Relaxed structures from a DFT study of Ni(iPr-dad) adsorbed on Ni(111)

They can include metastable forms and reference structures, such as a clean host or a free molecule. Learned potentials proposed many of the starting structures, and made any amorphous part.

A slab (C8H16N2Ni101, net moment 63.5 μB), relaxed in rev-vdW-DF2 with the first 50 atoms held:
127
Lattice="12.3637 0 0 -6.1818 10.7072 0 0 0 25" pbc="T T F"
Ni 0 0 6
Ni 2.473 0 6
Ni 4.946 0 6
Ni 7.418 0 6
Ni 9.891 0 6
Ni -1.236 2.141 6
Ni 1.236 2.141 6
Ni 3.709 2.141 6
Ni 6.182 2.141 6
Ni 8.655 2.141 6
Ni -2.473 4.283 6
Ni 0 4.283 6
Ni 2.473 4.283 6
Ni 4.946 4.283 6
Ni 7.418 4.283 6
Ni -3.709 6.424 6
Ni -1.236 6.424 6
Ni 1.236 6.424 6
Ni 3.709 6.424 6
Ni 6.182 6.424 6
Ni -4.946 8.566 6
Ni -2.473 8.566 6
Ni 0 8.566 6
Ni 2.473 8.566 6
Ni 4.946 8.566 6
Ni 0 1.428 8.019
Ni 2.473 1.428 8.019
Ni 4.946 1.428 8.019
Ni 7.418 1.428 8.019
Ni 9.891 1.428 8.019
Ni -1.236 3.569 8.019
Ni 1.236 3.569 8.019
Ni 3.709 3.569 8.019
Ni 6.182 3.569 8.019
Ni 8.655 3.569 8.019
Ni -2.473 5.71 8.019
Ni 0 5.71 8.019
Ni 2.473 5.71 8.019
Ni 4.946 5.71 8.019
Ni 7.418 5.71 8.019
Ni -3.709 7.852 8.019
Ni -1.236 7.852 8.019
Ni 1.236 7.852 8.019
Ni 3.709 7.852 8.019
Ni 6.182 7.852 8.019
Ni -4.946 9.993 8.019
Ni -2.473 9.993 8.019
Ni 0 9.993 8.019
Ni 2.473 9.993 8.019
Ni 4.946 9.993 8.019
Ni 1.233 0.707 10.033
Ni 3.712 0.715 10.036
Ni 6.185 0.716 10.037
Ni 8.655 0.71 10.031
Ni 11.127 0.709 10.028
Ni 2.472 2.846 10.028
Ni 0.002 2.855 10.031
Ni 4.947 2.859 10.044
Ni 7.417 2.856 10.037
Ni 9.89 2.855 10.033
Ni -1.237 4.998 10.034
Ni 1.24 5 10.032
Ni 3.712 4.978 10.008
Ni 6.177 4.995 10.042
Ni 8.651 4.997 10.037
Ni -2.472 7.142 10.033
Ni -0.004 7.145 10.025
Ni 7.427 7.145 10.016
Ni 2.463 7.16 10.019
Ni 4.956 7.156 10.031
Ni -3.71 9.282 10.033
Ni -1.231 9.285 10.034
Ni 1.255 9.275 10.063
Ni 3.713 9.263 10.075
Ni 6.164 9.269 10.066
Ni 3.651 6.38 11.897
Ni 0.004 0.012 12.025
Ni 2.476 0.009 12.034
Ni 4.942 0.009 12.037
Ni 7.409 0.013 12.033
Ni 9.885 0.027 12.01
Ni 1.231 2.14 12.031
Ni 8.651 2.15 12.033
Ni -1.239 2.153 12.027
Ni 3.711 2.15 12.036
Ni 6.175 2.157 12.04
Ni -2.474 4.285 12.036
Ni -0.01 4.284 12.031
Ni 2.458 4.258 12.024
Ni 7.42 4.281 12.049
Ni -3.698 6.427 12.029
Ni -1.243 6.427 12.034
Ni 1.203 6.429 12.007
Ni 6.235 6.412 12.015
Ni -4.926 8.567 12.023
Ni -2.469 8.573 12.034
Ni -0.01 8.573 12.033
Ni 4.946 4.319 12.104
Ni 2.471 8.561 12.218
Ni 4.957 8.564 12.246
Ni 4.781 6.399 13.852
N 4.541 8.312 14.079
C 3.1 8.483 14.137
H 2.372 4.4 14.195
H 12.115 0.097 14.402
H 7.288 8.659 14.457
C 2.433 7.299 14.649
H 2.757 9.435 14.57
N 3.146 6.207 14.827
H 1.369 7.349 14.905
H 10.468 0.163 15.081
C 2.536 4.924 15.18
H 0.416 5.471 15.212
C 5.274 8.909 15.238
C 5.287 10.436 15.221
C 6.684 8.346 15.329
H 4.494 4.023 15.417
H 6.683 7.243 15.358
C 1.18 5.027 15.867
C 3.541 4.091 15.966
H 3.159 3.071 16.113
H 0.834 4.016 16.126
H 4.705 8.574 16.129
H 11.876 0.108 16.171
H 7.182 8.717 16.238
H 1.247 5.617 16.796
H 3.735 4.543 16.952

A slab (C8H16N2Ni101, net moment 63.7 μB), relaxed in rev-vdW-DF2 with the first 50 atoms held:
127
Lattice="12.3637 0 0 -6.1818 10.7072 0 0 0 25" pbc="T T F"
Ni 0 0 6
Ni 2.473 0 6
Ni 4.946 0 6
Ni 7.418 0 6
Ni 9.891 0 6
Ni -1.236 2.141 6
Ni 1.236 2.141 6
Ni 3.709 2.141 6
Ni 6.182 2.141 6
Ni 8.655 2.141 6
Ni -2.473 4.283 6
Ni 0 4.283 6
Ni 2.473 4.283 6
Ni 4.946 4.283 6
Ni 7.418 4.283 6
Ni -3.709 6.424 6
Ni -1.236 6.424 6
Ni 1.236 6.424 6
Ni 3.709 6.424 6
Ni 6.182 6.424 6
Ni -4.946 8.566 6
Ni -2.473 8.566 6
Ni 0 8.566 6
Ni 2.473 8.566 6
Ni 4.946 8.566 6
Ni 0 1.428 8.019
Ni 2.473 1.428 8.019
Ni 4.946 1.428 8.019
Ni 7.418 1.428 8.019
Ni 9.891 1.428 8.019
Ni -1.236 3.569 8.019
Ni 1.236 3.569 8.019
Ni 3.709 3.569 8.019
Ni 6.182 3.569 8.019
Ni 8.655 3.569 8.019
Ni -2.473 5.71 8.019
Ni 0 5.71 8.019
Ni 2.473 5.71 8.019
Ni 4.946 5.71 8.019
Ni 7.418 5.71 8.019
Ni -3.709 7.852 8.019
Ni -1.236 7.852 8.019
Ni 1.236 7.852 8.019
Ni 3.709 7.852 8.019
Ni 6.182 7.852 8.019
Ni -4.946 9.993 8.019
Ni -2.473 9.993 8.019
Ni 0 9.993 8.019
Ni 2.473 9.993 8.019
Ni 4.946 9.993 8.019
Ni 1.239 0.706 10.034
Ni 3.71 0.711 10.036
Ni 6.176 0.719 10.028
Ni 8.657 0.71 10.031
Ni 11.136 0.714 10.025
Ni 0.004 2.853 10.033
Ni 2.476 2.855 10.033
Ni 4.942 2.861 10.032
Ni 7.418 2.854 10.031
Ni 9.893 2.855 10.034
Ni -1.233 5 10.037
Ni 1.239 4.986 10.016
Ni 6.179 5 10.028
Ni 8.656 4.998 10.033
Ni -2.47 7.138 10.037
Ni 0.001 7.144 10.042
Ni 2.482 7.119 10.031
Ni 7.415 7.14 10.031
Ni -3.708 9.276 10.037
Ni -1.233 9.277 10.044
Ni 1.218 9.287 10.007
Ni 3.733 9.277 10.02
Ni 3.709 5.018 10.066
Ni 4.929 7.142 10.075
Ni 6.169 9.266 10.063
Ni 2.458 8.636 11.896
Ni 0.005 0.005 12.033
Ni 7.399 0.025 12.023
Ni 9.907 0.026 12.008
Ni -1.236 2.146 12.034
Ni 1.234 2.134 12.035
Ni 3.709 2.134 12.034
Ni 6.177 2.147 12.03
Ni 8.654 2.149 12.031
Ni -0.01 4.272 12.03
Ni 2.457 4.266 12.023
Ni 4.947 4.273 12.024
Ni 7.423 4.279 12.026
Ni 9.888 4.282 12.036
Ni -3.707 6.423 12.032
Ni -1.245 6.423 12.049
Ni 1.193 6.383 12.017
Ni 6.201 6.417 12.01
Ni -4.935 8.568 12.033
Ni -2.462 8.564 12.04
Ni -3.706 10.706 12.037
Ni -1.236 10.701 12.035
Ni 0.025 8.546 12.102
Ni 3.697 6.415 12.247
Ni 4.938 8.57 12.219
Ni 1.908 7.65 13.853
N 3.686 6.904 14.081
C 4.552 8.068 14.138
H 7.578 0.039 14.171
H 5.152 4.454 14.398
H 2.617 4.35 14.459
H 5.55 7.891 14.57
C 3.86 9.238 14.646
N 2.557 9.167 14.821
H 4.435 10.136 14.902
H 6.033 5.847 15.077
H 9.469 1.191 15.217
C 5.157 5.197 15.218
C 3.841 5.97 15.238
C 1.75 10.339 15.163
C 2.649 5.029 15.331
H 1.694 5.581 15.362
H -0.018 9.102 15.371
C 8.693 0.752 15.862
C 0.512 9.892 15.929
H 6.002 0.029 16.062
H 7.989 1.559 16.111
H 3.836 6.63 16.13
H 2.723 4.413 16.24
H 5.285 4.653 16.167
H 9.157 0.398 16.796
H 0.786 9.498 16.92

A slab (C8H16N2Ni101, net moment 63.8 μB), relaxed in rev-vdW-DF2 with the first 50 atoms held:
127
Lattice="12.3637 0 0 -6.1818 10.7072 0 0 0 25" pbc="T T F"
Ni 0 0 6
Ni 2.473 0 6
Ni 4.946 0 6
Ni 7.418 0 6
Ni 9.891 0 6
Ni -1.236 2.141 6
Ni 1.236 2.141 6
Ni 3.709 2.141 6
Ni 6.182 2.141 6
Ni 8.655 2.141 6
Ni -2.473 4.283 6
Ni 0 4.283 6
Ni 2.473 4.283 6
Ni 4.946 4.283 6
Ni 7.418 4.283 6
Ni -3.709 6.424 6
Ni -1.236 6.424 6
Ni 1.236 6.424 6
Ni 3.709 6.424 6
Ni 6.182 6.424 6
Ni -4.946 8.566 6
Ni -2.473 8.566 6
Ni 0 8.566 6
Ni 2.473 8.566 6
Ni 4.946 8.566 6
Ni 0 1.428 8.019
Ni 2.473 1.428 8.019
Ni 4.946 1.428 8.019
Ni 7.418 1.428 8.019
Ni 9.891 1.428 8.019
Ni -1.236 3.569 8.019
Ni 1.236 3.569 8.019
Ni 3.709 3.569 8.019
Ni 6.182 3.569 8.019
Ni 8.655 3.569 8.019
Ni -2.473 5.71 8.019
Ni 0 5.71 8.019
Ni 2.473 5.71 8.019
Ni 4.946 5.71 8.019
Ni 7.418 5.71 8.019
Ni -3.709 7.852 8.019
Ni -1.236 7.852 8.019
Ni 1.236 7.852 8.019
Ni 3.709 7.852 8.019
Ni 6.182 7.852 8.019
Ni -4.946 9.993 8.019
Ni -2.473 9.993 8.019
Ni 0 9.993 8.019
Ni 2.473 9.993 8.019
Ni 4.946 9.993 8.019
Ni 1.228 0.7 10.047
Ni 3.714 0.71 10.022
Ni 6.181 0.72 10.027
Ni 8.656 0.714 10.03
Ni 0.002 2.85 10.03
Ni 2.474 2.851 10.029
Ni 4.945 2.862 10.025
Ni 7.419 2.862 10.03
Ni 9.896 2.851 10.035
Ni -1.235 4.997 10.035
Ni 1.237 4.993 10.024
Ni 6.181 5.013 10.042
Ni 8.655 5.002 10.033
Ni -2.471 7.138 10.034
Ni 0.003 7.142 10.043
Ni 2.487 7.13 10.048
Ni 4.935 7.128 10.034
Ni -3.71 9.27 10.046
Ni -1.231 9.276 10.044
Ni 1.218 9.287 10.013
Ni 3.724 9.284 10.005
Ni 6.185 9.271 10.03
Ni 11.148 0.702 10.056
Ni 3.706 5.012 10.06
Ni 7.417 7.155 10.062
Ni 2.44 8.667 11.934
Ni 2.527 0.029 12.001
Ni 4.96 0 12.033
Ni 7.399 0.027 12.037
Ni 9.864 0.042 12.011
Ni -1.233 2.142 12.034
Ni 1.23 2.136 12.027
Ni 3.713 2.137 12.027
Ni 6.183 2.145 12.025
Ni 8.648 2.16 12.033
Ni 2.448 4.247 12.023
Ni 4.942 4.249 12.018
Ni -0.014 4.268 12.032
Ni 7.422 4.284 12.027
Ni 9.887 4.282 12.036
Ni -3.703 6.425 12.033
Ni -1.244 6.42 12.044
Ni 1.183 6.384 12.024
Ni -2.44 8.561 12.033
Ni 4.854 8.558 12.023
Ni 6.176 6.415 12.055
Ni -4.9 8.593 12.13
Ni 0.026 8.552 12.103
Ni 6.186 10.68 12.145
Ni 3.675 6.349 12.227
N 6.618 9.484 13.645
Ni 2.17 7.519 13.819
C 5.14 7.493 13.788
C 5.34 8.932 13.902
H 6.072 6.895 13.978
N 3.926 6.849 14.138
H 4.761 4.119 14.341
H -4.096 10.525 14.346
H 4.636 9.5 14.524
H 2.288 4.665 14.725
C -4.989 10.053 14.802
H 0.071 1.208 14.855
H 6.037 5.144 15.059
H -3.937 8.182 15.147
C 5.007 4.786 15.191
C 3.981 5.908 15.3
C 0.412 0.424 15.549
C 2.585 5.345 15.542
H 1.823 6.15 15.61
C -4.525 8.92 15.716
H 11.901 0.01 16.074
H 4.98 4.177 16.108
H 4.256 6.548 16.163
H 6.978 8.408 16.175
H 1.062 0.888 16.306
H 2.554 4.789 16.49
H -3.896 9.32 16.524

A slab (C8H16N2Ni101, net moment 63.5 μB), relaxed in rev-vdW-DF2 with the first 50 atoms held:
127
Lattice="12.3637 0 0 -6.1818 10.7072 0 0 0 25" pbc="T T F"
Ni 0 0 6
Ni 2.473 0 6
Ni 4.946 0 6
Ni 7.418 0 6
Ni 9.891 0 6
Ni -1.236 2.141 6
Ni 1.236 2.141 6
Ni 3.709 2.141 6
Ni 6.182 2.141 6
Ni 8.655 2.141 6
Ni -2.473 4.283 6
Ni 0 4.283 6
Ni 2.473 4.283 6
Ni 4.946 4.283 6
Ni 7.418 4.283 6
Ni -3.709 6.424 6
Ni -1.236 6.424 6
Ni 1.236 6.424 6
Ni 3.709 6.424 6
Ni 6.182 6.424 6
Ni -4.946 8.566 6
Ni -2.473 8.566 6
Ni 0 8.566 6
Ni 2.473 8.566 6
Ni 4.946 8.566 6
Ni 0 1.428 8.019
Ni 2.473 1.428 8.019
Ni 4.946 1.428 8.019
Ni 7.418 1.428 8.019
Ni 9.891 1.428 8.019
Ni -1.236 3.569 8.019
Ni 1.236 3.569 8.019
Ni 3.709 3.569 8.019
Ni 6.182 3.569 8.019
Ni 8.655 3.569 8.019
Ni -2.473 5.71 8.019
Ni 0 5.71 8.019
Ni 2.473 5.71 8.019
Ni 4.946 5.71 8.019
Ni 7.418 5.71 8.019
Ni -3.709 7.852 8.019
Ni -1.236 7.852 8.019
Ni 1.236 7.852 8.019
Ni 3.709 7.852 8.019
Ni 6.182 7.852 8.019
Ni -4.946 9.993 8.019
Ni -2.473 9.993 8.019
Ni 0 9.993 8.019
Ni 2.473 9.993 8.019
Ni 4.946 9.993 8.019
Ni 6.182 0.713 10.029
Ni 8.656 0.712 10.033
Ni 11.13 0.711 10.032
Ni 2.471 2.839 10.042
Ni 7.416 2.854 10.033
Ni 9.896 2.853 10.033
Ni -1.239 4.993 10.027
Ni 1.221 5.001 9.999
Ni 3.725 5 10.011
Ni 6.191 4.998 10.022
Ni 8.656 4.994 10.033
Ni -2.476 7.138 10.03
Ni -0.003 7.14 10.028
Ni 2.484 7.128 10.047
Ni 4.944 7.132 10.047
Ni 7.417 7.137 10.037
Ni -3.71 9.284 10.033
Ni -1.24 9.282 10.031
Ni 1.239 9.272 10.036
Ni 3.711 9.274 10.037
Ni 6.183 9.277 10.038
Ni 1.236 0.725 10.054
Ni 3.707 0.736 10.061
Ni 0.016 2.842 10.051
Ni 4.927 2.847 10.063
Ni 2.428 4.334 11.906
Ni 6.199 2.133 12.023
Ni 8.66 2.136 12.03
Ni 11.121 2.132 12.028
Ni -0.027 4.284 12.003
Ni 4.994 4.291 12.027
Ni 7.426 4.285 12.03
Ni 9.885 4.28 12.034
Ni -3.709 6.423 12.034
Ni -1.248 6.425 12.027
Ni 1.215 6.446 12.021
Ni 6.186 6.422 12.042
Ni -2.475 8.557 12.034
Ni -0.007 8.569 12.034
Ni 2.476 8.558 12.039
Ni 4.938 8.552 12.042
Ni 7.414 8.559 12.037
Ni -3.713 10.678 12.018
Ni -1.232 10.69 12.017
Ni 1.243 10.696 12.027
Ni 3.706 10.7 12.035
Ni 6.168 10.695 12.031
Ni 3.714 6.394 12.111
Ni 1.242 2.136 12.202
Ni 3.712 2.139 12.243
Ni 3.547 4.237 13.88
C 1.86 2.163 14.125
N 3.297 2.33 14.097
H 5.958 1.511 14.156
H 1.127 6.26 14.169
H 1.51 1.204 14.539
C 1.171 3.347 14.606
H 0.101 3.293 14.836
N 1.878 4.441 14.801
H 3.836 0.491 14.958
C 5.514 1.839 15.116
H -0.858 5.179 15.118
C 4.02 1.567 15.161
H 5.723 2.914 15.241
C 1.264 5.721 15.151
H 3.218 6.609 15.452
C -0.111 5.614 15.8
H 6.027 1.284 15.916
C 2.251 6.54 15.974
H -0.463 6.622 16.061
H 1.869 7.56 16.121
C 3.47 1.915 16.549
H 2.393 1.714 16.635
H -0.071 5.012 16.723
H 3.643 2.978 16.777
H 2.415 6.077 16.96
H 3.988 1.309 17.306
